Computed properties of Tl2CaGeS4 (I-42m)

This crystal was derived from Tl2CdGeS4 (I-42m; itself a constructed crystal) by replacing Cd by Ca.

The geometry is from r2SCAN (our DFT code, 500 eV cutoff) under symmetry constraints. Single-point runs followed with G0W0@HSE06 (VASP). Values from PBEsol (our DFT code) follow a separate relaxation.

Computing times, on virtual CPUs of a shared AMD EPYC server
Method | k-points | One run
r2SCAN (our DFT code) | 5×5×5 | 43 s on 1 CPU
PBEsol (our DFT code) | 5×5×5 | 28 s on 1 CPU
SCAN+rVV10 (VASP) | 5×5×5 | not given
r2SCAN+SOC (our DFT code) | 5×5×5 | 73 s on 1 CPU
TPSSh (VASP) | 3×3×3 | not given
HSE06 (VASP) | 3×3×3 | not given
G0W0@HSE06 (VASP) | 2×2×2 | not given
evGW0@PBEsol (VASP) | 2×2×2 | not given
One run is the wall time to compute the 8-atom cell from scratch, at fixed geometry with those k-points, plus any analysis of its bands, orbitals and charges, which differs between methods. Semilocal runs correct the energies, forces and stresses of TPSSh (VASP) and HSE06 (VASP) for a coarse k-mesh, and a single run's time leaves them out.

A machine-learned potential finds that this structure, once disturbed, distorts and gains at least 15 meV per atom. The G0W0@HSE06 gap is rough, as its basis and k-mesh aren't fully converged. Spin-orbit coupling is left out of the properties listed below, though the crystal holds Tl. The formation energy's elemental references include the S8 molecule.

The crystal is tetragonal (I-42m). Its primitive cell in POSCAR format:
Tl2CaGeS4
1.0
-3.8765 3.8765 3.434
3.8765 -3.8765 3.434
3.8765 3.8765 -3.434
S Ge Ca Tl
4 1 1 2
Direct
0.468 0.1413 0
0.8587 0.8587 0.3268
0.1413 0.468 0
0.532 0.532 0.6732
0.5 0.5 0
0 0 0
0 0.5 0.5
0.5 0 0.5

Property | r2SCAN | G0W0@HSE06 | PBEsol
Band gap (eV) | 1.36 | 2.16 | 0.76
Formation energy (eV/atom) | −0.950 | n/a | −0.804
Volume per atom (Å³) | 25.80 | n/a | 24.43
Harmonic-mean electron mass (m_e) | 0.527 | n/a | 0.543
Harmonic-mean hole mass (m_e) | 0.64 | n/a | 0.51

In r2SCAN the gap is direct; the valence edge is mainly S p and Tl s; the conduction edge is mainly Tl p. The self-consistent evGW0@PBEsol in the program VASP gives a band gap of 1.98 eV.

At 0 K, r2SCAN finds a vibration that is very soft or unstable.